Relaxed surfaces of ScSr2Cu2Zn2K (P-6m2)

Miller indices refer to the conventional cell with roughly a = 4.3 Å, c = 15.1 Å. A slab's termination, or an adsorbate's site, needn't be the most stable one. Unless it was free, the lattice is the bulk crystal's, which may come from another functional.

A (0001) slab (2 Cu, 1 K, 1 Sc, 2 Sr and 2 Zn atoms, net moment 0.2 μB), relaxed in r2SCAN+rVV10 with the first 4 atoms held:
8
Lattice="4.3585 0 0 -2.1792 3.7745 0 0 0 26.4337" pbc="T T F"
Sr 0 0 11.749
Zn 2.179 1.258 13.836
Cu 0 2.516 13.899
Sc 0 0 15.201
K 2.179 1.258 7.919
Cu 0 2.516 16.53
Zn 2.179 1.258 16.584
Sr 0 0 18.633

A (11-28) slab (16 Cu, 8 K, 8 Sc, 16 Sr and 16 Zn atoms, net moment 1.8 μB), relaxed in r2SCAN+rVV10:
64
Lattice="7.5491 0 0 0 22.8963 0 0 0 30.7063" pbc="T T F"
Sr 7.485 7.531 8.001
Sr 3.752 5.819 9.27
K 5.36 22.458 9.47
Zn 4.976 8.924 9.675
Cu 2.52 8.742 9.756
Sr 7.445 4.061 10.612
Zn 1.205 7.006 10.838
Sc 0.037 9.521 10.787
Cu 6.231 7.158 10.926
K 1.465 20.103 11.305
Zn 5.047 10.545 11.645
Cu 2.593 10.341 11.664
Sr 3.681 2.475 12.031
Sc 3.712 7.939 12.083
Zn 4.985 5.431 12.247
Cu 2.462 5.449 12.28
K 5.201 17.981 12.843
Cu 6.276 8.912 13.082
Zn 1.246 8.951 13.194
Sr 7.469 0.789 13.318
Sc 7.483 6.398 13.298
Sr 0.087 11.919 13.322
Zn 1.184 3.793 13.615
Cu 6.243 3.831 13.672
Cu 2.48 7.204 14.432
Zn 5.003 7.258 14.48
K 1.451 16.117 14.501
Sr 3.762 21.974 14.603
Sc 3.72 4.71 14.664
Sr 3.82 10.302 14.709
Cu 2.475 2.144 15.008
Zn 4.967 2.114 14.978
Zn 1.192 5.514 15.728
Cu 6.249 5.484 15.699
Sc 7.495 2.918 16.043
Sr 0.046 20.222 15.997
Sr 7.537 8.55 16.104
Zn 1.228 0.37 16.227
K 5.225 14.408 16.205
Cu 6.255 0.424 16.274
Cu 2.468 3.797 17.035
Zn 4.958 3.835 17.091
Sc 3.708 1.23 17.409
Sr 3.694 6.839 17.388
Sr 3.861 18.606 17.384
Zn 5.02 21.573 17.512
Cu 2.501 21.612 17.624
K 1.427 12.543 17.863
Cu 6.236 2.179 18.426
Zn 1.21 2.197 18.459
Sc 7.487 22.585 18.624
Sr 7.456 5.153 18.676
Cu 6.367 20.183 19.042
Zn 1.272 19.979 19.061
K 5.239 10.422 19.402
Cu 2.457 0.47 19.78
Zn 4.98 0.622 19.868
Sc 3.812 21.003 19.92
Sr 3.67 3.567 20.094
Zn 1.202 21.601 21.032
Cu 6.295 21.783 20.95
K 1.585 8.066 21.236
Sr 7.527 1.809 21.436
Sr 3.71 0.097 22.705

A (11-20) slab (10 Cu, 5 K, 5 Sc, 10 Sr and 10 Zn atoms, net moment 1.9 μB), relaxed in r2SCAN+rVV10 with the first 8 atoms held:
40
Lattice="7.5491 0 0 0 14.8425 0 0 0 24.2769" pbc="T T F"
Sc 0 0 12.138
Cu 2.516 1.302 12.138
Zn 5.033 1.366 12.138
Sr 0 3.452 12.138
K 5.033 7.421 12.138
Sr 0 11.39 12.138
Cu 2.516 13.54 12.138
Zn 5.033 13.477 12.138
K 4.74 7.421 7.343
Zn 5.056 1.287 7.772
Sr 0.053 3.459 7.837
Sr 0.053 11.384 7.837
Zn 5.056 13.556 7.772
Sc 0.061 0 7.934
Cu 2.589 1.24 7.95
Cu 2.589 13.603 7.95
Sr 3.822 3.495 9.946
K 1.074 7.421 9.858
Sr 3.822 11.347 9.946
Cu 6.308 1.328 9.96
Zn 1.26 1.429 9.998
Zn 1.26 13.414 9.998
Cu 6.308 13.515 9.96
Sc 3.773 0 10.051
Sc 3.773 0 14.226
Cu 6.308 1.328 14.316
Zn 1.26 1.429 14.279
Sr 3.822 3.495 14.331
Sr 3.822 11.347 14.331
Zn 1.26 13.414 14.279
Cu 6.308 13.515 14.316
K 1.074 7.421 14.419
Sc 0.061 0 16.343
Cu 2.589 1.24 16.327
Cu 2.589 13.603 16.327
Sr 0.053 3.459 16.44
Sr 0.053 11.384 16.44
Zn 5.056 1.287 16.505
Zn 5.056 13.556 16.505
K 4.74 7.421 16.934

A (11-26) slab (14 Cu, 7 K, 7 Sc, 14 Sr and 14 Zn atoms, net moment 3 μB), relaxed in r2SCAN+rVV10 with the first 32 atoms held:
56
Lattice="7.5491 0 0 0 19.7805 0 0 0 30.9239" pbc="T T F"
Sr 0 13.728 12.344
Zn 5.033 7.231 12.43
Cu 2.516 7.279 12.472
Zn 1.258 10.721 12.6
Cu 6.291 10.674 12.558
Sr 3.775 4.225 12.686
Sc 0 8.256 13.333
K 1.258 18.146 13.333
Sr 3.775 12.287 13.979
Zn 1.258 5.791 14.065
Cu 6.291 5.839 14.107
Cu 2.516 9.233 14.193
Zn 5.033 9.281 14.235
Sr 0 2.785 14.321
Sc 3.775 6.816 14.968
K 5.033 16.706 14.968
Sr 0 10.847 15.615
Cu 2.516 4.398 15.742
Zn 5.033 4.35 15.7
Cu 6.291 7.793 15.828
Zn 1.258 7.84 15.871
Sr 3.775 1.344 15.956
Sc 0 5.375 16.603
K 1.258 15.265 16.603
Sr 3.775 9.406 17.25
Zn 1.258 2.91 17.335
Cu 6.291 2.958 17.377
Cu 2.516 6.352 17.464
Zn 5.033 6.4 17.506
Sr 0 19.684 17.591
Sc 3.775 3.935 18.238
K 5.033 13.825 18.238
Sr 0.021 8.51 7.864
Zn 5.017 10.14 9.193
Cu 2.556 10.045 9.349
Sr 3.789 7.067 9.44
Sc 0.031 11.019 10.154
Zn 1.241 8.58 10.789
Cu 6.294 8.673 10.805
Zn 5.031 12.104 10.882
Cu 2.578 11.951 10.96
Sr 7.535 5.612 11.053
Sc 3.777 9.663 11.726
Sr 7.541 8.014 18.897
Zn 5.031 1.495 19.042
Cu 2.576 1.658 18.97
Cu 6.288 4.927 19.114
Zn 1.238 5.032 19.145
Sc 0.019 2.594 19.776
K 1.246 12.176 19.996
Sr 3.783 6.535 20.535
Cu 2.546 3.546 20.594
Zn 5.008 3.435 20.748
K 5.019 10.628 21.671
Sr 7.542 5.078 22.103
K 1.222 8.972 23.513

A (11-27) slab (14 Cu, 7 K, 7 Sc, 14 Sr and 14 Zn atoms, net moment 2.6 μB), relaxed in r2SCAN+rVV10 with the first 31 atoms held:
56
Lattice="7.5491 0 0 3.7745 21.2839 0 0 0 29.6271" pbc="T T F"
Sr 3.775 3.257 12.339
Zn 5.033 6.274 12.315
Cu 2.516 6.319 12.361
K 5.033 18.65 12.534
Cu 6.291 9.697 12.707
Sr 7.549 12.758 12.729
Zn 8.807 9.741 12.753
Sc 7.549 7.227 13.294
Zn 1.258 4.712 13.835
Sr 7.549 1.695 13.859
Cu 6.291 4.757 13.88
K 8.807 17.088 14.054
Cu 2.516 8.135 14.227
Sr 3.775 11.196 14.249
Zn 5.033 8.179 14.273
Sc 3.775 5.665 14.814
Sr 3.775 0.133 15.379
Cu 2.516 3.195 15.4
Zn 5.033 3.151 15.354
K 5.033 15.526 15.573
Cu 6.291 6.573 15.747
Zn 1.258 6.617 15.792
Sr 7.549 9.634 15.768
Sc 7.549 4.103 16.333
Zn 1.258 1.589 16.874
Cu 6.291 1.633 16.92
Sr 3.775 19.855 16.898
K 8.807 13.964 17.093
Cu 2.516 5.011 17.266
Zn 5.033 5.055 17.312
Sr 3.775 8.072 17.288
Sr 7.554 7.769 7.876
K 1.841 2.019 8.329
Sr 3.767 6.279 9.315
Zn 5.01 9.393 9.301
Cu 2.552 9.281 9.451
Sc 7.574 10.205 10.326
K 8.986 20.814 10.704
Zn 8.785 7.728 10.787
Cu 6.288 7.832 10.816
Sr 7.483 4.748 10.864
Zn 5.031 11.231 11.14
Cu 2.58 11.069 11.191
Sc 3.773 8.737 11.798
Sc 3.774 2.586 17.836
Cu 2.585 0.255 18.428
Zn 5.035 0.085 18.481
Cu 6.289 3.5 18.822
Sr 7.511 6.604 18.803
Zn 1.235 3.611 18.859
K 5.145 11.701 19.042
Sc 7.578 1.121 19.294
Cu 2.548 2.037 20.181
Zn 5.008 1.92 20.319
Sr 3.792 5.007 20.31
Sr 7.552 3.45 21.771

A (11-22) slab (10 Cu, 5 K, 5 Sc, 10 Sr and 10 Zn atoms, net moment 2.4 μB), relaxed in r2SCAN+rVV10 with the first 14 atoms held:
40
Lattice="7.5491 0 0 0 15.4692 0 0 0 25.8692" pbc="T T F"
Zn 1.258 14.938 11.228
Cu 6.291 14.877 11.211
Sr 3.775 1.471 11.816
Sr 0 9.701 11.962
Zn 5.033 11.703 12.55
Cu 2.516 11.764 12.568
K 1.258 5.279 12.935
Sc 0 13.013 12.935
Cu 2.516 14.263 13.301
Zn 5.033 14.324 13.319
Sr 0 0.857 13.907
Sr 3.775 9.087 14.053
Zn 1.258 11.089 14.641
Cu 6.291 11.15 14.659
Sr 0.036 10.892 7.856
K 1.224 6.608 8.385
Zn 5.042 12.988 8.379
Cu 2.577 12.961 8.558
Sc 0.055 14.172 8.862
Zn 5.056 15.456 9.101
Cu 2.594 15.349 9.232
Sr 0.048 2.056 9.772
Sr 3.796 10.259 9.869
Zn 1.25 12.24 10.478
Cu 6.302 12.336 10.461
K 5.017 5.912 10.708
Sc 3.772 13.581 10.923
Sc 3.772 12.446 14.946
K 5.017 4.646 15.161
Cu 6.302 13.691 15.408
Zn 1.25 13.787 15.391
Sr 3.796 0.298 16.001
Sr 0.048 8.501 16.097
Cu 2.594 10.678 16.637
Zn 5.056 10.57 16.768
Sc 0.055 11.855 17.007
Cu 2.577 13.066 17.311
K 1.224 3.949 17.484
Zn 5.042 13.038 17.49
Sr 0.036 15.134 18.014

A (10-18) slab (14 Cu, 7 K, 7 Sc, 14 Sr and 14 Zn atoms, net moment 0.1 μB), relaxed in r2SCAN+rVV10 with the first 35 atoms held:
56
Lattice="4.3585 0 0 0 33.647 0 0 0 31.7469" pbc="T T F"
Zn 2.179 0.299 12.428
Sc 2.179 3.16 12.543
Cu 2.179 5.993 12.602
Sr 2.179 28.509 12.775
Zn 0 4.892 13.214
Cu 2.179 31.716 13.595
K 2.179 17.725 13.653
Sr 0 8.07 13.977
Zn 0 30.559 14.093
Sc 0 33.42 14.208
Cu 0 2.605 14.267
Sr 0 25.122 14.44
Zn 2.179 1.504 14.879
K 0 14.338 15.318
Cu 0 28.329 15.26
Sr 2.179 4.683 15.642
Zn 2.179 27.171 15.758
Sc 2.179 30.032 15.873
Cu 2.179 32.865 15.932
Sr 2.179 21.734 16.105
Zn 0 31.764 16.544
Cu 2.179 24.941 16.925
K 2.179 10.95 16.984
Sr 0 1.295 17.307
Zn 0 23.784 17.423
Sc 0 26.645 17.539
Cu 0 29.477 17.597
Sr 0 18.347 17.77
Zn 2.179 28.376 18.209
K 0 7.563 18.649
Cu 0 21.554 18.59
Sr 2.179 31.555 18.972
Zn 2.179 20.396 19.088
Sc 2.179 23.257 19.204
Cu 2.179 26.09 19.262
Sr 0 4.78 7.819
Sr 2.179 1.53 9.442
Cu 2.179 4.81 10.185
Zn 0 3.586 10.719
Sc 0 6.312 10.924
Sr 0 31.871 11.139
Cu 0 1.406 11.897
K 0 21.605 11.955
Zn 0 25.013 19.889
Cu 2.179 18.257 20.37
K 2.179 3.533 20.496
Sr 0 28.216 20.616
Zn 0 17.2 20.8
Sc 0 19.967 20.871
Cu 0 22.77 20.985
Zn 2.179 21.689 21.607
Sr 2.179 24.845 22.298
K 0 33.101 22.456
Cu 2.179 19.396 22.577
Zn 0 18.373 23.109
Sr 0 21.489 23.975

A (11-26) slab (14 Cu, 7 K, 7 Sc, 14 Sr and 14 Zn atoms, net moment 2.3 μB), relaxed in r2SCAN+rVV10:
56
Lattice="7.5491 0 0 0 19.7805 0 0 0 29.9356" pbc="T T F"
Sr 7.482 8.09 7.879
K 1.946 2.468 8.816
Zn 4.929 9.849 9.165
Cu 2.474 9.752 9.316
Sr 3.67 6.76 9.466
Sc 7.519 10.735 10.131
Zn 4.973 11.897 10.748
Zn 1.159 8.33 10.783
Cu 6.192 8.442 10.786
Cu 2.518 11.728 10.836
K 5.591 0.345 11.148
Sr 7.39 5.382 11.157
Sc 3.675 9.478 11.737
Sr 0.016 13.648 12.081
Zn 4.923 7.046 12.441
Cu 2.418 7.1 12.499
Cu 6.22 10.622 12.504
Zn 1.182 10.687 12.607
Sr 3.631 4.054 12.779
K 1.742 18.318 13.091
Sc 7.417 8.218 13.274
Sr 3.762 12.347 13.8
Zn 1.139 5.737 14.122
Cu 6.212 5.765 14.141
Cu 2.431 9.246 14.183
Zn 4.937 9.31 14.227
Sr 7.467 2.676 14.417
Sc 3.696 6.816 14.968
K 5.561 16.706 14.968
Sr 7.467 10.955 15.518
Zn 4.937 4.322 15.709
Cu 2.431 4.386 15.753
Zn 1.139 7.894 15.814
Cu 6.212 7.866 15.794
Sr 3.762 1.284 16.135
Sc 7.417 5.413 16.662
K 1.742 15.094 16.845
Sr 3.631 9.578 17.156
Zn 1.182 2.945 17.328
Cu 6.22 3.009 17.432
Cu 2.418 6.532 17.436
Zn 4.923 6.585 17.494
Sr 0.016 19.764 17.855
Sc 3.675 4.153 18.199
Sr 7.39 8.249 18.778
K 5.591 13.286 18.787
Cu 2.518 1.903 19.099
Cu 6.192 5.189 19.149
Zn 4.973 1.734 19.187
Zn 1.159 5.301 19.153
Sc 7.519 2.897 19.805
Sr 3.67 6.871 20.47
Cu 2.474 3.88 20.62
Zn 4.929 3.782 20.771
K 1.946 11.163 21.12
Sr 7.482 5.541 22.057

A (11-27) slab (14 Cu, 7 K, 7 Sc, 14 Sr and 14 Zn atoms, net moment 3.5 μB), relaxed in r2SCAN+rVV10 with the first 37 atoms held:
56
Lattice="7.5491 0 0 3.7745 21.2839 0 0 0 30.9519" pbc="T T F"
Sr 3.775 3.257 12.339
Zn 5.033 6.274 12.315
Cu 2.516 6.319 12.361
Cu 6.291 9.697 12.707
Sr 7.549 12.758 12.729
Zn 8.807 9.741 12.753
Sc 7.549 7.227 13.294
Zn 1.258 4.712 13.835
Sr 7.549 1.695 13.859
Cu 6.291 4.757 13.88
K 8.807 17.088 14.054
Cu 2.516 8.135 14.227
Sr 3.775 11.196 14.249
Zn 5.033 8.179 14.273
Sc 3.775 5.665 14.814
Sr 3.775 0.133 15.379
Cu 2.516 3.195 15.4
Zn 5.033 3.151 15.354
K 5.033 15.526 15.573
Cu 6.291 6.573 15.747
Zn 1.258 6.617 15.792
Sr 7.549 9.634 15.768
Sc 7.549 4.103 16.333
Zn 1.258 1.589 16.874
Cu 6.291 1.633 16.92
Sr 3.775 19.855 16.898
K 8.807 13.964 17.093
Cu 2.516 5.011 17.266
Zn 5.033 5.055 17.312
Sr 3.775 8.072 17.288
Sc 3.775 2.541 17.853
Zn 5.033 0.027 18.394
Cu 2.516 0.071 18.439
K 5.033 12.402 18.613
Cu 6.291 3.449 18.786
Zn 1.258 3.493 18.832
Sr 7.549 6.51 18.808
Sr 7.562 7.88 7.861
Sr 3.788 6.329 9.314
Zn 5.018 9.425 9.313
Cu 2.56 9.315 9.462
Sc 7.579 10.224 10.336
Sr 7.526 4.769 10.813
Zn 8.79 7.741 10.778
Cu 6.293 7.837 10.809
Cu 2.577 11.092 11.212
Zn 5.029 11.251 11.151
Sc 3.777 8.746 11.8
Sc 7.564 1.032 19.278
Cu 2.559 1.888 20.144
K 8.793 10.581 20.234
Zn 5.02 1.817 20.295
Sr 3.783 4.919 20.346
Sr 7.565 3.342 21.774
K 5.01 8.915 21.791
K 8.752 7.126 23.473

A (11-23) slab (12 Cu, 6 K, 6 Sc, 12 Sr and 12 Zn atoms, net moment 0.4 μB), relaxed in r2SCAN+rVV10 with the first 17 atoms held:
48
Lattice="7.5491 0 0 3.7745 16.2186 0 0 0 28.315" pbc="T T F"
K 1.258 4.156 12.163
Cu 2.516 10.635 12.635
Zn 5.033 10.577 12.61
Sr 3.775 15.864 12.558
Sc 7.549 11.826 13.16
Cu 10.065 13.018 13.685
Zn 5.033 13.076 13.711
Sr 3.775 7.788 13.763
K 5.033 3.278 14.158
Zn 8.807 9.698 14.604
Cu 6.291 9.756 14.63
Sr 7.549 14.986 14.552
Sc 3.775 10.948 15.155
Cu 6.291 12.139 15.68
Zn 8.807 12.198 15.705
Sr 7.549 6.91 15.757
K 1.258 2.399 16.152
Sr 7.468 10.289 7.939
Zn 4.998 12.367 8.647
Cu 10.089 12.288 8.826
Sc 7.569 13.464 9.321
K 5.153 5.258 9.616
Zn 5.028 14.744 9.673
Sr 3.772 9.491 9.821
Cu 10.12 14.594 9.787
Sr 3.806 0.497 10.597
Zn 8.776 11.33 10.639
Cu 6.273 11.461 10.639
Sc 3.758 12.671 11.218
Cu 6.286 13.906 11.697
Sr 7.519 8.587 11.823
Zn 8.793 13.979 11.76
Zn 5.019 8.783 16.545
Sr 3.777 14.17 16.534
Cu 2.514 8.861 16.616
Sc 7.542 10.105 17.096
Sr 3.789 6.028 17.71
Cu 10.065 11.297 17.676
Zn 5.017 11.404 17.677
K 5.046 1.411 18.254
Cu 6.348 8.143 18.504
Sr 7.565 13.27 18.54
Zn 8.805 8.014 18.645
Sc 3.804 9.272 18.987
Cu 6.338 10.42 19.491
Zn 8.796 10.372 19.671
Sr 3.771 12.379 20.446
K 1.248 0.435 20.472

A (10-19) slab (14 Cu, 7 K, 7 Sc, 14 Sr and 14 Zn atoms), relaxed in r2SCAN+rVV10 with the first 36 atoms held:
56
Lattice="4.3585 0 0 2.1792 37.0719 0 0 0 30.9545" pbc="T T F"
Zn 4.358 36.703 12.211
Sr 4.358 31.256 12.314
Sc 2.179 2.484 12.455
Cu 2.179 5.311 12.641
K 4.358 20.443 12.707
Zn 4.358 4.183 13.203
Cu 4.358 34.423 13.277
Zn 2.179 33.244 13.722
Sr 2.179 27.797 13.825
Sc 2.179 36.097 13.966
Sr 4.358 7.325 14.107
Cu 4.358 1.852 14.152
K 2.179 16.984 14.218
Zn 2.179 0.725 14.714
Cu 2.179 30.964 14.788
Zn 4.358 29.785 15.233
Sr 4.358 24.338 15.336
Sc 4.358 32.638 15.477
Sr 2.179 3.866 15.618
K 4.358 13.526 15.729
Cu 4.358 35.465 15.663
Zn 2.179 34.338 16.225
Cu 4.358 27.505 16.299
Zn 2.179 26.326 16.745
Sr 2.179 20.879 16.847
Sc 2.179 29.179 16.988
Sr 4.358 0.407 17.13
K 2.179 10.067 17.24
Cu 2.179 32.006 17.174
Zn 4.358 30.879 17.736
Cu 2.179 24.046 17.81
Zn 4.358 22.868 18.256
Sc 4.358 25.72 18.5
Sr 4.358 34.02 18.641
Cu 4.358 28.548 18.685
K 4.358 6.608 18.752
Sr 4.358 4.316 7.809
Sr 2.179 0.994 9.283
Cu 2.179 4.234 10.172
Zn 4.358 2.989 10.65
Sr 2.179 34.688 10.83
Sc 4.358 5.702 10.98
K 2.179 24.414 11.174
Cu 4.358 0.761 11.73
Zn 2.179 27.431 19.261
Cu 4.358 20.668 19.437
Zn 2.179 19.592 19.819
Sc 2.179 22.349 20.017
Sr 2.179 30.561 20.119
K 2.179 2.466 20.339
Cu 2.179 25.142 20.257
Zn 4.358 24.034 20.826
Cu 4.358 21.699 21.694
Sr 4.358 27.151 21.663
Zn 2.179 20.654 22.179
Sr 2.179 23.723 23.187

A (10-15) slab (10 Cu, 5 K, 5 Sc, 10 Sr and 10 Zn atoms, net moment 0.4 μB), relaxed in r2SCAN+rVV10 with the first 24 atoms held:
40
Lattice="4.3585 0 0 2.1792 24.01 0 0 0 30.3208" pbc="T T F"
Cu 2.179 8.991 12.295
Sr 4.358 1.107 12.447
Cu 4.358 4.415 12.581
Sc 2.179 6.208 12.827
Zn 4.358 8.042 13.123
Sr 4.358 11.31 13.207
K 4.358 17.719 13.216
Zn 2.179 3.386 13.309
Cu 4.358 6.024 14.628
Sr 4.358 22.15 14.78
Cu 2.179 1.448 14.915
Sc 4.358 3.241 15.16
Zn 2.179 5.075 15.456
Sr 2.179 8.343 15.541
K 2.179 14.752 15.549
Zn 4.358 0.419 15.643
Cu 2.179 3.057 16.962
Sr 2.179 19.183 17.113
Cu 2.179 22.491 17.248
Sc 2.179 0.275 17.494
Zn 4.358 2.108 17.789
Sr 4.358 5.376 17.874
K 4.358 11.785 17.883
Zn 4.358 21.462 17.976
Sr 4.358 6.823 7.863
Sr 2.179 3.976 10.122
Cu 2.179 7.34 10.176
Sc 4.358 8.971 10.591
K 2.179 21.166 10.752
Zn 4.358 6.262 10.942
Cu 4.358 0.165 19.343
Cu 4.358 19.636 19.678
Sc 2.179 21.41 19.816
Sr 2.179 2.494 20.196
Zn 4.358 23.253 20.175
Zn 2.179 18.688 20.311
K 2.179 8.151 20.46
Cu 4.358 21.21 21.602
Zn 2.179 20.317 22.33
Sr 2.179 23.549 22.533

A (10-13) slab (8 Cu, 4 K, 4 Sc, 8 Sr and 8 Zn atoms, net moment 0.5 μB), relaxed in r2SCAN+rVV10 with the first 12 atoms held:
32
Lattice="4.3585 0 0 2.1792 18.6688 0 0 0 27.3918" pbc="T T F"
Sr 2.179 11.345 11.688
Zn 4.358 13.767 11.953
Cu 2.179 16.651 12.571
Sr 2.179 0.455 12.875
Zn 4.358 15.939 13.61
Sc 2.179 14.09 13.782
Cu 4.358 12.292 13.992
K 4.358 4.374 14.282
Sr 4.358 9.056 14.689
Zn 2.179 11.478 14.954
Cu 4.358 14.362 15.572
Sr 2.179 16.835 15.876
Sc 2.179 18.471 7.919
K 4.358 9.257 8.083
Cu 4.358 16.884 8.239
Sr 4.358 13.627 8.699
Zn 2.179 15.987 8.998
Cu 2.179 0.357 9.488
Sr 4.358 2.71 9.918
Zn 2.179 18.262 10.633
Sc 4.358 16.372 10.824
Cu 2.179 14.51 10.987
K 2.179 6.732 11.229
Zn 2.179 13.721 16.632
Sc 4.358 11.872 16.731
Cu 2.179 10.069 17.052
K 2.179 1.866 17.624
Sr 2.179 6.932 17.706
Zn 4.358 9.245 17.865
Cu 2.179 12.072 18.505
Sr 4.358 14.602 18.843
Zn 4.358 11.321 19.382

A (10-12) slab (8 Cu, 4 K, 4 Sc, 8 Sr and 8 Zn atoms, net moment 0.5 μB), relaxed in r2SCAN+rVV10 with the first 13 atoms held:
32
Lattice="4.3585 0 0 0 16.652 0 0 0 28.5152" pbc="T T F"
Sr 2.179 1.366 12.71
Zn 2.179 12.583 12.768
Sr 0 10.152 12.944
Cu 0 15.531 12.856
K 0 5.474 13.387
Zn 2.179 15.017 14.006
Sc 0 13.23 14.509
Cu 2.179 11.499 15.04
Zn 0 10.872 16.133
Sr 0 16.307 16.074
Cu 2.179 13.82 16.221
Sr 2.179 8.441 16.308
K 2.179 3.763 16.752
Sc 0 16.468 7.954
Cu 2.179 14.961 8.554
Cu 2.179 0.641 9.394
Sr 0 3.025 9.405
Zn 0 14.219 9.462
Sr 2.179 11.839 9.602
K 2.179 7.325 9.738
Zn 0 0.099 10.661
Sc 2.179 14.94 11.187
Cu 0 13.135 11.686
Zn 0 13.366 17.382
Sc 2.179 11.567 17.81
Cu 0 9.844 18.439
Zn 2.179 9.188 19.394
Sr 2.179 14.641 19.44
Cu 0 12.064 19.512
Sr 0 6.883 19.637
K 0 2.058 20.282
Zn 2.179 11.494 20.516

A (11-21) slab (10 Cu, 5 K, 5 Sc, 10 Sr and 10 Zn atoms, net moment 2.7 μB), relaxed in r2SCAN+rVV10 with the first 14 atoms held:
40
Lattice="7.5491 0 0 3.7745 15.0016 0 0 0 25.7641" pbc="T T F"
Sc 7.549 14.052 11.014
Cu 6.291 0.339 11.203
Zn 1.258 0.401 11.213
Sr 3.775 2.466 11.516
K 8.807 6.393 12.092
Sr 3.775 10.32 12.669
Cu 6.291 12.447 12.981
Zn 8.807 12.384 12.972
Sc 3.775 13.735 13.17
Cu 2.516 0.022 13.359
Zn 5.033 0.085 13.369
Sr 7.549 2.149 13.672
K 5.033 6.076 14.248
Sr 7.549 10.003 14.825
K 8.44 7.427 7.402
Sr 3.852 10.92 8.413
Zn 8.824 13.056 8.63
Cu 6.35 13.092 8.812
Zn 5.051 0.633 9.002
Sc 3.817 14.326 8.97
Cu 2.576 0.56 9.155
Sr 7.594 2.781 9.394
K 4.833 6.599 9.726
Sr 7.589 10.597 10.515
Zn 5.032 12.635 10.836
Cu 10.079 12.73 10.808
Zn 5.02 12.036 15.082
Cu 10.068 12.145 15.136
Sc 7.541 13.44 15.239
Zn 5.027 14.83 15.489
Cu 10.074 14.756 15.52
Sr 3.787 1.88 15.824
K 8.648 5.828 16.8
Sr 3.791 9.705 16.906
Cu 6.347 11.913 17.135
Zn 8.813 11.845 17.309
Sc 3.824 13.131 17.347
Cu 6.351 14.367 17.492
Zn 8.818 14.387 17.669
Sr 7.579 1.523 17.899
